Relaxed crystal structures

EuGeO4H2 (I-42d), relaxed in r2SCAN:
{"group": "I-42d", "cell": {"a": 7.315, "c": 6.71}, "sites": [["Eu", "4a", 0, 0, 0], ["Ge", "4b", 0, 0, 0.5], ["O", "16e", 0.087, 0.1728, 0.3432], ["H", "8d", 0.676, 0.25, 0.125]]}

Eu(OH)2·H2O (Pmc21), relaxed in r2SCAN:
{"group": "Pmc2_1", "cell": {"a": 3.633, "b": 6.165, "c": 6.605}, "sites": [["Eu", "2a", 0, 0.1289, 0], ["O", "2b", 0.5, 0.9387, 0.2175], ["O", "2a", 0, 0.2836, 0.3761], ["O", "2b", 0.5, 0.438, 1.006], ["H", "4c", 0.2092, 0.3775, 0.421], ["H", "2b", 0.5, 0.7976, 0.1542], ["H", "2b", 0.5, 0.4681, 0.1495]]}

Eu(NH2)2 (I41/amd), relaxed in r2SCAN:
{"group": "I4_1/amd", "origin": 1, "cell": {"a": 5.368, "c": 11.065}, "sites": [["Eu", "4a", 0, 0, 0], ["N", "8e", 0, 0, 0.2333], ["H", "16h", 0, 0.1502, 0.7094]]}

EuSO4·H2O (P1), relaxed in r2SCAN:
{"group": "P1", "cell": {"a": 4.901, "b": 4.881, "c": 4.918, "alpha": 86.83, "beta": 104.89, "gamma": 110.04}, "sites": [["Eu", "1a", 0, 0, 0], ["S", "1a", 0.2112, 0.548, 0.6034], ["O", "1a", 0.1875, 0.2458, 0.5419], ["O", "1a", 0.5187, 0.7539, 0.6228], ["O", "1a", -0.0068, 0.6361, 0.3799], ["O", "1a", 0.1344, 0.5491, 0.8774], ["O", "1a", 0.5744, 0.1053, 0.1778], ["H", "1a", 0.5638, -0.0185, 0.3428], ["H", "1a", 0.6911, 0.3035, 1.2571]]}
